Relaxed structures from a DFT study of interstitial H in amorphous In-Ga oxide (In:Ga = 1:2)

They can include metastable forms and reference structures, such as a clean host or a free molecule. Learned potentials proposed many of the starting structures, and made any amorphous part.

A periodic cell (Ga48HIn24O108, charge -1), relaxed in HSE06:
181
Lattice="13.0972 0 0 0 13.0972 0 0 0 13.0972" pbc="T T T"
O 10.611 9.4 0.115
O 0.778 6.096 0.153
O 3.089 8.96 0.335
Ga 10.256 11.204 0.295
O 8.371 10.861 0.396
Ga 13.036 1.926 0.587
O 0.635 10.533 0.554
In 4.596 0.179 0.741
O 11.197 12.76 0.684
Ga 2.777 3.512 0.761
O 3.502 5.47 0.839
O 5.71 11.498 0.979
O 6.697 5.711 1.074
Ga 8.424 6.086 1.052
O 6.303 1.467 1.181
O 3.302 1.757 1.316
O 12.701 8.206 1.278
Ga 11.087 4.217 1.437
O 0.674 0.589 1.597
O 11.522 2.446 1.567
O 8.996 7.83 1.658
In 9.966 1.032 1.834
O 9.36 4.686 1.841
Ga 0.067 6.534 1.906
Ga 7.118 10.792 1.885
In 1.723 9.15 2.031
In 12.827 11.839 2.011
In 10.904 8.762 2.318
O 3.3 12.339 2.252
Ga 2.275 0.75 2.439
O 6.72 9.085 2.448
O 10.911 10.886 2.385
O 12.54 4.873 2.465
O 2.444 4.043 2.595
Ga 3.07 5.819 2.61
O 1.705 7.069 2.596
Ga 6.723 2.115 2.807
O 8.521 1.958 2.998
O 3.436 9.47 3.201
O 8.044 11.766 3.205
O 6.67 3.858 3.345
Ga 8.119 8.209 3.347
O 0.687 10.404 3.316
O 11.654 7.153 3.381
Ga 8.422 4.526 3.527
O 4.497 6.406 3.596
Ga 3.749 11.221 3.627
O 10.216 0.23 3.777
O 8.304 6.35 3.784
In 5.101 8.454 3.818
O 5.853 0.895 3.942
Ga 9.887 11.468 3.896
O 9.514 9.371 4.002
O 5.493 11.031 4.029
O 13.085 12.769 4.031
O 2.622 1.349 4.127
Ga 13.037 4.516 4.222
O 0.405 2.738 4.301
Ga 2.289 3.238 4.291
Ga 6.69 12.303 4.377
O 9.66 3.749 4.569
Ga 9.367 1.815 4.725
O 4.086 3.292 4.839
In 5.426 4.865 4.765
Ga 12.627 1.223 4.894
Ga 4.319 1.478 4.85
O 1.638 4.954 4.909
O 6.934 8.095 4.875
Ga 0.939 11.396 4.857
Ga 11.2 6.828 5.108
O 2.749 11.787 5.094
O 11.094 2.03 5.478
O 11.889 5.137 5.497
Ga 7.933 6.619 5.716
O 10.628 11.325 5.685
O 7.21 4.954 5.837
O 4.766 8.945 5.943
O 9.641 7.199 6.018
O 11.928 8.271 6.015
O 8.139 1.956 6.12
O 7.193 12.519 6.084
Ga 10.805 3.74 6.182
O 2.012 7.863 6.159
In 9.988 9.344 6.215
O 4.57 0.646 6.438
O 4.529 5.721 6.423
O 0.623 10.512 6.426
O 12.97 0.431 6.565
In 2.509 5.836 6.596
Ga 0.45 8.695 6.612
Ga 6.5 9.009 6.564
O 8.018 10.063 6.595
Ga 6.553 1.04 6.816
Ga 3.531 12.209 6.808
O 5.925 2.785 6.977
Ga 11.45 12.421 6.969
O 2.322 2.402 7.09
Ga 3.433 8.66 7.099
H 4.599 11.155 7.056
Ga 7.661 3.628 7.2
O 9.457 4.422 7.231
O 7.172 7.443 7.343
Ga 1.223 1.124 7.712
Ga 7.37 11.442 7.706
O 10.438 0.626 7.775
O 11.868 3.271 7.845
O 2.077 12.598 7.884
In 4.132 2.76 7.986
O 1.449 5.111 8.217
In 5.56 6.129 8.283
O 3.61 7.277 8.34
O 10.102 9.119 8.313
O 6.156 10.059 8.314
O 6.651 0.012 8.431
O 11.696 5.917 8.426
O 0.473 8.618 8.507
O 2.969 9.861 8.453
O 12.006 11.508 8.473
In 0.922 10.925 8.587
Ga 12.879 4.55 8.717
O 7.254 4.934 8.664
Ga 9.914 5.336 8.708
Ga 11.542 1.707 8.817
O 8.015 2.557 8.849
O 4.254 4.615 8.973
In 8.759 0.709 9.136
In 8.211 8.275 9.104
O 8.725 11.672 9.054
In 11.636 7.839 9.245
O 0.23 1.432 9.268
Ga 4.741 10.452 9.482
O 4.1 12.21 9.613
O 4.797 1.779 9.662
Ga 2.623 4.896 9.716
O 9.646 6.887 9.697
In 2.269 8.167 9.746
In 10.51 10.728 9.739
O 6.493 7.359 9.799
Ga 7.799 3.897 10.084
Ga 5.652 0.138 10.158
O 10.422 1.407 10.255
O 2.39 3.184 10.284
O 9.621 4.428 10.344
O 12.995 4.041 10.527
O 11.833 9.428 10.566
O 1.429 11.215 10.606
O 1.99 6.275 10.706
O 4.202 9.131 10.738
O 8.693 9.515 10.799
Ga 2.751 12.462 10.847
O 7.499 0.387 10.91
Ga 0.831 2.271 10.93
O 5.939 11.226 10.946
Ga 3.802 2.182 11.176
Ga 5.555 7.856 11.204
O 11.893 6.724 11.251
In 7.942 11.432 11.264
O 2.286 1.013 11.392
Ga 10.204 5.819 11.457
O 1.326 8.636 11.592
O 10.113 11.943 11.566
O 6.974 3.661 11.699
O 4.561 6.461 11.729
Ga 10.726 0.706 11.936
O 5.093 0.827 11.933
O 12.492 1.414 12.01
Ga 12.938 5.214 11.962
In 12.414 8.588 12.335
Ga 1.859 10.3 12.299
O 8.914 6.624 12.441
O 3.283 11.566 12.437
In 7.222 1.742 12.463
O 4.094 3.439 12.493
In 2.663 6.953 12.636
O 6.415 8.759 12.552
In 4.872 10.196 12.684
O 11.279 4.831 12.824
In 5.465 4.947 12.815
In 8.549 8.693 12.75
O 9.258 1.341 12.99
O 1.097 3.208 13.02

A periodic cell (Ga48HIn24O108, charge -1), relaxed in r2SCAN:
181
Lattice="13.0972 0 0 0 13.0972 0 0 0 13.0972" pbc="T T T"
O 10.604 9.363 0.074
O 0.779 6.114 0.171
O 3.106 8.971 0.349
Ga 10.257 11.173 0.299
Ga 13.063 1.945 0.508
O 8.364 10.862 0.451
O 0.655 10.518 0.574
O 11.212 12.745 0.614
In 4.514 0.217 0.793
Ga 2.732 3.485 0.814
O 3.502 5.452 0.88
Ga 8.418 6.069 0.988
O 5.735 11.57 0.96
O 6.69 5.712 1.127
O 6.291 1.503 1.235
O 12.711 8.192 1.278
O 0.682 0.563 1.437
O 3.188 1.735 1.412
Ga 11.102 4.217 1.412
O 11.557 2.454 1.529
O 9.008 7.79 1.648
O 9.35 4.66 1.799
In 10.068 1.007 1.858
Ga 0.078 6.53 1.938
Ga 7.065 10.858 2.004
In 12.847 11.838 1.999
In 1.754 9.16 2.058
In 10.921 8.712 2.3
O 10.946 10.829 2.303
O 3.257 12.318 2.289
O 6.739 9.084 2.423
O 12.537 4.859 2.452
Ga 2.126 0.669 2.571
O 2.378 4.026 2.641
O 1.719 7.069 2.636
Ga 3.046 5.776 2.651
Ga 6.8 2.081 2.853
O 8.565 1.61 3.199
O 3.526 9.487 3.185
O 8.225 11.842 3.242
Ga 8.138 8.239 3.333
O 6.766 3.818 3.386
O 11.67 7.119 3.405
O 0.641 10.317 3.37
Ga 8.438 4.636 3.481
O 10.9 0.126 3.601
O 4.513 6.348 3.594
Ga 3.902 11.23 3.605
O 8.3 6.406 3.81
In 5.121 8.366 3.803
O 5.709 11.15 3.799
Ga 10.04 11.472 3.848
O 0.485 12.852 3.855
O 5.9 0.93 4.016
O 9.559 9.351 3.991
O 2.653 1.337 4.199
O 0.304 2.646 4.247
Ga 12.997 4.439 4.202
Ga 2.236 3.18 4.357
Ga 6.853 12.397 4.414
Ga 12.402 1.065 4.622
O 9.645 3.867 4.555
O 4.079 3.318 4.839
In 5.449 4.838 4.805
Ga 1.099 11.375 4.824
Ga 4.346 1.509 4.872
Ga 9.239 2.068 4.865
O 1.585 4.888 4.944
O 6.948 8.132 4.881
Ga 11.21 6.814 5.138
O 2.922 11.694 5.12
O 10.983 2.022 5.47
O 11.904 5.118 5.513
Ga 7.929 6.65 5.741
O 10.62 11.346 5.656
O 7.204 4.989 5.899
O 4.765 9.033 5.906
O 11.928 8.272 6.04
O 9.65 7.183 6.063
O 2.032 7.87 6.112
O 8.059 2.039 6.241
In 9.973 9.353 6.202
O 7.195 12.6 6.15
Ga 10.865 3.737 6.252
O 12.885 0.375 6.364
O 4.536 5.813 6.401
O 0.66 10.531 6.392
O 4.541 0.717 6.503
In 2.502 5.83 6.579
Ga 0.471 8.713 6.571
Ga 6.494 9.052 6.56
O 8.002 10.122 6.552
Ga 6.471 1.096 6.912
Ga 3.578 12.217 6.855
O 2.231 2.451 6.984
O 5.857 2.862 7.05
Ga 11.419 12.439 6.959
Ga 3.442 8.673 7.071
H 4.724 11.261 7.121
Ga 7.616 3.673 7.288
O 9.46 4.375 7.257
O 7.159 7.483 7.35
Ga 1.124 1.122 7.511
Ga 7.369 11.465 7.729
O 10.4 0.643 7.776
O 11.911 3.243 7.83
O 2.044 12.636 7.795
In 4.014 2.735 8.013
O 1.435 5.154 8.222
In 5.557 6.149 8.286
O 3.609 7.307 8.339
O 10.081 9.149 8.301
O 6.177 10.052 8.341
O 11.661 5.91 8.382
O 2.99 9.904 8.413
O 11.993 11.517 8.449
O 6.612 0.021 8.482
O 0.493 8.633 8.477
In 0.923 10.947 8.559
Ga 12.866 4.573 8.707
O 7.308 5.004 8.72
Ga 9.856 5.369 8.706
Ga 11.514 1.7 8.831
O 7.941 2.577 8.93
O 4.241 4.63 8.952
In 8.185 8.31 9.124
O 8.711 11.688 9.064
In 8.724 0.726 9.164
O 0.214 1.357 9.164
In 11.642 7.846 9.202
Ga 4.721 10.458 9.476
O 4.062 12.223 9.608
O 4.778 1.777 9.678
Ga 2.616 4.908 9.716
O 9.648 6.92 9.7
In 2.264 8.176 9.744
In 10.502 10.735 9.749
O 6.475 7.364 9.82
Ga 5.626 0.133 10.203
O 2.391 3.15 10.179
Ga 7.801 3.934 10.156
O 10.398 1.421 10.275
O 9.634 4.435 10.352
O 12.99 4.002 10.494
O 11.854 9.427 10.544
O 1.414 11.21 10.597
O 1.965 6.256 10.726
O 4.174 9.141 10.741
Ga 0.81 2.225 10.8
O 8.679 9.531 10.817
O 5.912 11.249 10.945
Ga 2.721 12.47 10.855
O 7.485 0.397 10.953
Ga 3.778 2.184 11.187
O 11.946 6.687 11.21
Ga 5.524 7.861 11.219
In 7.923 11.443 11.324
O 2.246 1.026 11.395
Ga 10.249 5.831 11.446
O 1.337 8.629 11.6
O 10.088 11.939 11.559
O 4.543 6.448 11.739
O 6.962 3.692 11.764
O 12.494 1.43 11.936
Ga 10.723 0.691 11.953
O 5.064 0.844 11.974
Ga 13.006 5.135 11.987
In 12.413 8.536 12.316
Ga 1.859 10.297 12.305
O 8.905 6.618 12.395
In 7.211 1.746 12.507
O 4.033 3.429 12.516
O 3.265 11.589 12.45
O 6.391 8.762 12.563
In 2.658 6.952 12.66
In 4.873 10.228 12.707
O 11.299 4.831 12.807
In 8.524 8.704 12.776
In 5.427 4.937 12.868
O 9.261 1.359 13.042
O 1.058 3.313 13.002

A periodic cell (Ga48HIn24O108, charge -1), relaxed in HSE06:
181
Lattice="13.0972 0 0 0 13.0972 0 0 0 13.0972" pbc="T T T"
O 10.598 9.39 0.087
O 0.799 6.074 0.155
O 3.101 8.943 0.331
Ga 10.245 11.189 0.297
Ga 13.063 1.917 0.527
O 8.361 10.871 0.451
O 0.653 10.489 0.564
O 11.207 12.739 0.638
In 4.569 0.221 0.799
Ga 2.749 3.469 0.797
O 3.511 5.452 0.857
Ga 8.42 6.09 0.997
O 5.739 11.557 0.951
O 6.704 5.686 1.104
O 6.322 1.503 1.226
O 12.674 8.155 1.246
O 3.23 1.725 1.4
Ga 11.099 4.224 1.397
O 0.681 0.545 1.478
O 11.552 2.462 1.517
O 9.006 7.808 1.653
O 9.358 4.685 1.805
In 10.075 1.014 1.866
Ga 0.087 6.522 1.909
In 1.795 9.143 2.042
Ga 7.054 10.859 2.022
In 12.867 11.806 2.003
In 10.921 8.716 2.304
O 10.976 10.829 2.342
O 3.287 12.316 2.273
O 6.742 9.086 2.447
Ga 2.172 0.668 2.531
O 12.518 4.877 2.455
O 2.393 4.029 2.613
Ga 3.062 5.778 2.619
O 1.726 7.064 2.602
Ga 6.803 2.094 2.849
O 8.568 1.639 3.185
O 3.562 9.475 3.166
O 8.223 11.843 3.249
Ga 8.145 8.246 3.347
O 0.707 10.309 3.338
O 6.758 3.826 3.386
O 11.681 7.148 3.416
Ga 8.43 4.641 3.479
O 10.839 0.16 3.639
O 4.51 6.341 3.594
Ga 3.908 11.219 3.591
O 8.275 6.408 3.804
In 5.131 8.347 3.81
O 5.715 11.18 3.774
Ga 10.045 11.487 3.86
O 0.406 12.804 3.896
O 5.899 0.945 4.006
O 9.559 9.355 3.996
O 2.645 1.336 4.171
O 0.297 2.643 4.229
Ga 12.979 4.432 4.2
Ga 2.23 3.18 4.307
Ga 6.853 12.415 4.41
Ga 12.397 1.067 4.647
O 9.623 3.874 4.566
O 4.067 3.312 4.813
In 5.433 4.831 4.809
Ga 1.101 11.352 4.817
Ga 4.336 1.509 4.865
Ga 9.245 2.069 4.858
O 1.571 4.868 4.934
O 6.946 8.134 4.891
Ga 11.212 6.829 5.136
O 2.921 11.691 5.095
O 10.983 2.049 5.479
O 11.888 5.122 5.503
Ga 7.922 6.651 5.743
O 10.621 11.345 5.67
O 7.179 4.998 5.9
O 4.766 9.013 5.91
O 9.64 7.2 6.035
O 2.022 7.843 6.145
O 11.922 8.268 6.068
O 7.192 12.593 6.147
O 8.054 2.04 6.227
In 9.965 9.357 6.206
Ga 10.844 3.755 6.256
O 12.873 0.41 6.403
O 4.508 5.787 6.405
O 0.677 10.511 6.387
O 4.553 0.689 6.471
In 2.484 5.803 6.564
Ga 0.468 8.702 6.59
Ga 6.494 9.049 6.571
O 8.002 10.118 6.57
Ga 3.566 12.215 6.832
Ga 6.476 1.086 6.906
O 2.264 2.424 7.037
O 5.852 2.841 7.045
Ga 11.422 12.441 6.969
Ga 3.445 8.654 7.075
H 4.688 11.233 7.125
Ga 7.605 3.672 7.279
O 9.444 4.41 7.257
O 7.159 7.483 7.357
Ga 1.132 1.118 7.549
Ga 7.369 11.467 7.733
O 10.407 0.636 7.798
O 2.036 12.618 7.786
O 11.872 3.269 7.858
In 4.037 2.74 8.034
O 1.437 5.134 8.214
In 5.542 6.149 8.287
O 10.072 9.148 8.306
O 6.165 10.067 8.331
O 11.676 5.923 8.41
O 3.629 7.313 8.354
O 2.981 9.883 8.415
O 11.998 11.506 8.448
O 6.622 0.025 8.482
O 0.486 8.634 8.491
In 0.925 10.94 8.556
Ga 12.87 4.572 8.715
O 7.256 4.978 8.715
Ga 9.884 5.362 8.714
Ga 11.515 1.706 8.84
O 7.963 2.577 8.914
O 4.232 4.63 8.952
In 8.189 8.301 9.133
O 8.713 11.697 9.069
In 8.729 0.731 9.173
O 0.216 1.4 9.186
In 11.633 7.862 9.203
Ga 4.717 10.461 9.468
O 4.063 12.217 9.616
O 4.777 1.772 9.69
Ga 2.611 4.907 9.713
O 9.648 6.918 9.692
In 2.269 8.182 9.739
In 10.497 10.744 9.74
O 6.475 7.371 9.812
Ga 7.791 3.928 10.138
Ga 5.628 0.128 10.206
O 2.394 3.171 10.236
O 10.398 1.424 10.281
O 9.614 4.456 10.355
O 13.002 4.033 10.508
O 11.823 9.432 10.545
O 1.413 11.206 10.587
O 1.986 6.278 10.706
O 4.187 9.147 10.736
O 8.668 9.536 10.819
Ga 0.822 2.245 10.85
O 5.925 11.256 10.938
Ga 2.721 12.457 10.858
O 7.489 0.399 10.956
Ga 3.783 2.174 11.2
O 11.917 6.723 11.221
Ga 5.529 7.864 11.214
In 7.928 11.447 11.314
O 2.257 1.016 11.384
Ga 10.218 5.859 11.444
O 1.323 8.629 11.584
O 10.089 11.946 11.56
O 4.559 6.451 11.744
O 6.97 3.675 11.751
Ga 10.72 0.696 11.957
O 5.07 0.83 11.976
O 12.491 1.419 11.954
Ga 12.958 5.205 11.954
In 12.404 8.583 12.315
Ga 1.859 10.28 12.293
O 8.898 6.652 12.407
O 3.26 11.554 12.437
In 7.235 1.75 12.503
O 4.071 3.413 12.53
In 2.664 6.938 12.642
O 6.39 8.771 12.558
In 4.883 10.235 12.686
O 11.282 4.857 12.799
In 8.52 8.728 12.784
In 5.439 4.936 12.854
O 1.093 3.233 13.006
O 9.269 1.354 13.053
